Relaxed surfaces of GeTiMo2 (Fm-3m)

Miller indices refer to the conventional cell with roughly a = 6.2 Å. A slab's termination, or an adsorbate's site, needn't be the most stable one. Unless it was free, the lattice is the bulk crystal's, which may come from another functional.

A (211) slab (9 Ge, 18 Mo and 9 Ti atoms), relaxed in PBEsol with the first 12 atoms held:
36
Lattice="4.3808 0 0 0 10.7308 0 0 0 24.8171" pbc="T T F"
Ge 2.19 0 11.144
Mo 2.19 2.683 11.144
Ti 2.19 5.365 11.144
Mo 2.19 8.048 11.144
Ti 0 1.788 12.409
Mo 0 4.471 12.409
Ge 0 7.154 12.409
Mo 0 9.837 12.409
Mo 2.19 0.894 13.673
Ge 2.19 3.577 13.673
Mo 2.19 6.26 13.673
Ti 2.19 8.942 13.673
Ti 0 4.729 7.325
Ge 0 10.232 7.45
Mo 0 7.542 7.529
Mo 0 2.201 7.67
Ge 2.19 6.045 7.898
Ti 2.19 0.621 8.486
Mo 2.19 8.586 8.509
Mo 2.19 3.438 8.599
Mo 0 6.584 9.684
Mo 0 1.278 9.863
Ge 0 3.916 9.974
Ti 0 9.264 9.955
Ge 0 10.391 14.843
Ti 0 5.044 14.862
Mo 0 2.299 14.955
Mo 0 7.724 15.134
Mo 2.19 0.139 16.218
Ti 2.19 2.956 16.331
Mo 2.19 5.722 16.308
Ge 2.19 8.263 16.919
Mo 0 1.375 17.148
Mo 0 6.766 17.289
Ge 0 4.076 17.367
Ti 0 9.579 17.493

A (100) slab (10 Ge, 20 Mo and 10 Ti atoms), relaxed in PBEsol with the first 20 atoms held:
40
Lattice="4.3808 0 0 0 8.7617 0 0 0 30.1886" pbc="T T F"
Ti 0 0 11.997
Ge 2.19 2.19 11.997
Ti 0 4.381 11.997
Ge 2.19 6.571 11.997
Mo 2.19 0 13.545
Mo 0 2.19 13.545
Mo 2.19 4.381 13.545
Mo 0 6.571 13.545
Ge 0 0 15.094
Ti 2.19 2.19 15.094
Ge 0 4.381 15.094
Ti 2.19 6.571 15.094
Mo 2.19 0 16.643
Mo 0 2.19 16.643
Mo 2.19 4.381 16.643
Mo 0 6.571 16.643
Ti 0 0 18.192
Ge 2.19 2.19 18.192
Ti 0 4.381 18.192
Ge 2.19 6.571 18.192
Mo 0 6.724 7.558
Mo 2.19 8.098 7.958
Ti 2.19 5.672 8.436
Ge 0 0.447 8.707
Ge 0 4.203 8.917
Ti 2.19 2.157 8.976
Mo 0 6.713 9.98
Mo 2.19 8.636 10.332
Mo 0 2.209 10.512
Mo 2.19 4.4 10.484
Mo 2.19 4.361 19.705
Mo 0 6.552 19.677
Mo 2.19 0.126 19.857
Mo 0 2.048 20.209
Ti 2.19 6.604 21.212
Ge 0 4.559 21.271
Ge 0 8.314 21.482
Ti 2.19 3.09 21.752
Mo 2.19 0.664 22.231
Mo 0 2.037 22.631

A (311) slab (14 Ge, 28 Mo and 14 Ti atoms), relaxed in PBEsol with the first 22 atoms held:
56
Lattice="4.3808 0 0 0 14.5296 0 0 0 27.776" pbc="T T F"
Mo 0 5.283 11.553
Mo 2.19 12.548 11.553
Ti 0 2.642 12.02
Ti 2.19 9.907 12.02
Mo 0 0 12.487
Mo 2.19 7.265 12.487
Ge 2.19 4.623 12.954
Ge 0 11.888 12.954
Mo 2.19 1.981 13.421
Mo 0 9.246 13.421
Ti 0 6.604 13.888
Ti 2.19 13.869 13.888
Mo 0 3.963 14.355
Mo 2.19 11.227 14.355
Ge 0 1.321 14.822
Ge 2.19 8.586 14.822
Mo 2.19 5.944 15.289
Mo 0 13.209 15.289
Ti 2.19 3.302 15.756
Ti 0 10.567 15.756
Mo 2.19 0.66 16.223
Mo 0 7.925 16.223
Ge 0 0.039 7.569
Mo 2.19 7.131 7.663
Mo 0 12.055 8.074
Ti 0 9.386 8.316
Ti 2.19 1.89 8.423
Mo 0 6.598 8.744
Mo 2.19 13.663 8.7
Ge 2.19 11.102 9.21
Ge 0 3.97 9.291
Mo 2.19 8.473 9.609
Mo 0 1.391 9.683
Ti 2.19 5.735 10.109
Ti 0 13.268 10.229
Mo 0 10.579 10.554
Mo 2.19 3.209 10.673
Ge 2.19 0.598 11.038
Ge 0 7.932 11.111
Ge 0 5.277 16.665
Ge 2.19 12.611 16.738
Mo 2.19 10 17.103
Mo 0 2.63 17.222
Ti 0 14.47 17.547
Ti 2.19 7.474 17.667
Mo 0 11.818 18.093
Mo 2.19 4.736 18.166
Ge 0 9.239 18.485
Ge 2.19 2.107 18.566
Mo 0 6.611 19.032
Mo 2.19 14.075 19.076
Ti 2.19 11.318 19.353
Ti 0 3.823 19.46
Mo 0 1.153 19.702
Mo 2.19 6.078 20.113
Ge 0 13.17 20.207

A (210) slab (16 Ge, 32 Mo and 16 Ti atoms), relaxed in PBEsol with the first 20 atoms held:
64
Lattice="6.1954 0 0 0 13.8534 0 0 0 25.7827" pbc="T T F"
Ge 0 1.385 11.506
Ti 3.098 1.385 11.506
Ti 0 8.312 11.506
Ge 3.098 8.312 11.506
Mo 1.549 6.234 12.199
Mo 4.647 6.234 12.199
Mo 1.549 13.161 12.199
Mo 4.647 13.161 12.199
Ti 0 4.156 12.891
Ge 3.098 4.156 12.891
Ge 0 11.083 12.891
Ti 3.098 11.083 12.891
Mo 1.549 2.078 13.584
Mo 4.647 2.078 13.584
Mo 1.549 9.005 13.584
Mo 4.647 9.005 13.584
Ti 0 0 14.277
Ge 3.098 0 14.277
Ge 0 6.927 14.277
Ti 3.098 6.927 14.277
Ge 0 13.597 7.615
Ti 3.098 13.67 7.663
Mo 1.421 5.152 8.243
Mo 4.775 5.152 8.243
Mo 1.515 11.539 8.422
Mo 4.68 11.539 8.422
Ti 0 3.014 8.548
Ti 3.098 9.241 8.5
Ge 0 9.347 8.508
Ge 3.098 2.948 8.56
Mo 1.559 0.806 9.356
Mo 4.636 0.806 9.356
Mo 1.471 7.37 9.359
Mo 4.724 7.37 9.359
Ti 3.098 5.455 10.202
Ti 0 12.64 10.245
Ge 3.098 12.663 10.222
Ge 0 5.417 10.372
Mo 1.576 10.429 10.54
Mo 4.619 10.429 10.54
Mo 1.554 3.385 10.689
Mo 4.641 3.385 10.689
Mo 1.544 11.854 15.094
Mo 4.652 11.854 15.094
Mo 1.521 4.81 15.242
Mo 4.674 4.81 15.242
Ge 3.098 9.821 15.41
Ti 3.098 2.599 15.537
Ge 0 2.576 15.561
Ti 0 9.784 15.581
Mo 1.539 0.58 16.427
Mo 4.657 0.58 16.427
Mo 1.626 7.868 16.424
Mo 4.569 7.868 16.424
Ti 3.098 12.225 17.235
Ge 0 12.291 17.223
Ge 3.098 5.891 17.274
Ti 0 5.998 17.283
Mo 1.582 3.7 17.36
Mo 4.613 3.7 17.36
Mo 1.677 10.087 17.54
Mo 4.518 10.087 17.54
Ti 0 1.569 18.12
Ge 3.098 1.642 18.167
